Relaxed surfaces of BeSiN2 (Pna21)

Miller indices refer to the conventional cell with roughly a = 5.0 Å, b = 5.7 Å, c = 4.7 Å. A slab's termination, or an adsorbate's site, needn't be the most stable one. Unless it was free, the lattice is the bulk crystal's, which may come from another functional.

A (110) slab (24 Be, 48 N and 24 Si atoms), relaxed in r2SCAN+rVV10:
96
Lattice="4.6678 0 0 0 15.1699 0 0 0 25.3065" pbc="T T F"
N 2.972 0.257 6.88
Be 4.54 0.093 7.012
N 0.636 13.848 7.177
Be 2.208 14.08 7.277
N 2.98 2.957 7.848
N 2.997 10.553 7.859
Si 2.38 1.333 7.986
Be 4.565 2.846 8.023
N 0.616 1.385 8.125
Be 4.603 10.525 8.057
N 0.623 8.991 8.17
Si 2.259 9.159 8.319
Si 0.03 13.32 8.617
N 2.946 13.263 8.718
N 2.938 5.655 8.806
Si 2.376 4.017 8.978
N 0.628 4.081 8.972
Si 4.555 5.569 9.05
N 0.606 11.673 9.038
Si 2.35 11.715 9.006
N 2.945 8.339 9.63
N 2.918 0.827 9.66
Si 4.667 0.791 9.659
Si 0.019 8.388 9.667
Be 2.347 6.742 9.98
N 0.601 6.78 9.969
N 0.562 14.347 9.981
Be 2.334 14.392 9.965
N 2.892 3.546 10.611
N 2.89 11.126 10.603
Be 4.665 11.147 10.608
Be 4.639 3.447 10.685
N 0.561 1.876 10.932
Be 2.339 1.861 10.905
N 0.559 9.443 10.933
Be 2.319 9.534 10.971
Be 0 13.835 11.524
N 2.897 6.223 11.587
Be 4.651 6.208 11.634
N 2.899 13.81 11.579
Si 2.331 12.211 11.845
N 0.577 4.608 11.896
Si 2.332 4.576 11.867
N 0.584 12.179 11.889
Si 0.001 1.348 12.501
N 2.922 1.334 12.497
N 2.913 8.913 12.483
Si 4.663 8.949 12.499
N 0.579 7.338 12.824
Si 2.329 7.302 12.808
N 0.588 14.917 12.81
Si 2.335 14.903 12.806
N 2.918 4.072 13.418
N 2.911 11.643 13.411
Si 4.666 11.675 13.439
Si 4.665 4.04 13.462
N 0.566 2.441 13.727
N 0.563 10.028 13.72
Be 2.317 10.043 13.673
Be 2.334 2.416 13.783
Be 4.653 6.717 14.335
N 2.893 6.808 14.374
Be 0.006 14.39 14.401
N 2.895 14.375 14.374
Be 2.305 12.804 14.621
N 0.556 5.125 14.703
Be 2.331 5.104 14.699
N 0.558 12.705 14.696
Be 0 1.859 15.342
N 2.896 1.904 15.326
Be 0.013 9.509 15.327
N 2.935 9.471 15.337
N 0.584 0.255 15.646
Si 2.333 0.29 15.647
Si 2.352 7.863 15.64
N 0.611 7.912 15.676
Si 0.017 4.536 16.301
N 2.94 4.578 16.269
Si 2.221 10.682 16.257
Si 0.043 12.234 16.328
N 2.962 12.169 16.335
N 0.604 10.596 16.5
N 0.612 2.988 16.588
Si 2.364 2.931 16.689
Si 4.593 7.092 16.987
N 2.957 7.26 17.137
Be 2.269 5.726 17.25
N 2.95 14.866 17.181
Be 2.231 13.404 17.283
Si 0.046 14.918 17.32
N 0.663 5.698 17.448
N 0.647 13.294 17.459
Be 4.542 2.171 18.03
N 2.969 2.403 18.13
Be 2.206 0.988 18.294
N 0.638 0.824 18.427
